Relaxed point defects in ScC (Pnma)

Each is one defect in a periodic cell, named by the atoms that it adds and removes. Nearby atoms may have rearranged, and its site needn't be the most stable one. Unless it was free, the lattice is the bulk crystal's, which may come from another functional.

Be in place of one C atom (BeC31Sc32), relaxed in r2SCAN:
64
Lattice="0 9.4299 0 -6.0024 -4.715 -7.0264 -6.0024 4.715 7.0264" pbc="T T T"
Sc -5.607 -3.529 -6.027
Sc -5.578 1.179 -6.016
C -4.493 -1.963 -4.384
C -4.493 -0.405 -4.374
C -4.497 2.729 -4.378
C -4.496 4.3 -4.363
Sc -6.654 -1.163 -4.213
Sc -6.64 3.525 -4.206
Sc -5.387 5.94 -2.926
Sc -5.365 1.166 -2.823
C -7.521 0.396 -2.678
C -7.519 1.958 -2.661
C -7.495 5.108 -2.674
C -7.519 6.674 -2.683
Sc -9.379 -1.197 -2.497
Sc -3.412 -1.173 -2.488
Sc -9.4 3.519 -2.503
Sc -3.367 3.461 -2.534
Sc -6.454 3.436 -1.025
C -4.52 6.882 -0.952
Sc -6.375 8.253 -1.008
C -10.508 1.966 -0.854
C -4.516 1.992 -0.856
C -10.482 6.68 -0.851
C -10.507 0.389 -0.838
C -4.507 0.434 -0.847
C -10.477 5.108 -0.844
Be -4.528 5.254 -0.806
Sc -8.374 1.154 -0.688
Sc -2.358 1.17 -0.698
Sc -8.317 5.879 -0.698
Sc -2.245 5.944 -0.672
Sc -9.642 3.536 0.683
Sc -3.622 3.474 0.743
Sc -9.635 8.244 0.699
Sc -3.645 8.253 0.692
C -1.476 2.749 0.85
C -1.473 4.32 0.842
C -1.48 7.488 0.838
C -7.506 2.745 0.864
C -7.481 4.312 0.862
C -7.483 7.474 0.869
C -7.496 9.044 0.859
C -1.493 9.042 0.86
Sc -5.609 1.171 1.023
Sc -5.667 5.967 1.155
Sc -8.606 5.876 2.502
Sc -2.634 5.869 2.473
Sc -8.617 10.611 2.519
Sc -2.595 10.586 2.494
C -4.499 2.74 2.677
C -4.511 4.307 2.707
C -4.512 7.467 2.66
C -4.487 9.034 2.675
Sc -6.647 3.516 2.83
Sc -6.652 8.273 2.839
Sc -5.359 5.882 4.222
Sc -5.334 10.607 4.224
C -7.501 5.105 4.372
C -7.507 6.68 4.356
C -7.505 9.834 4.375
C -7.479 11.396 4.363
Sc -6.39 8.242 6.021
Sc -6.372 12.988 6.008
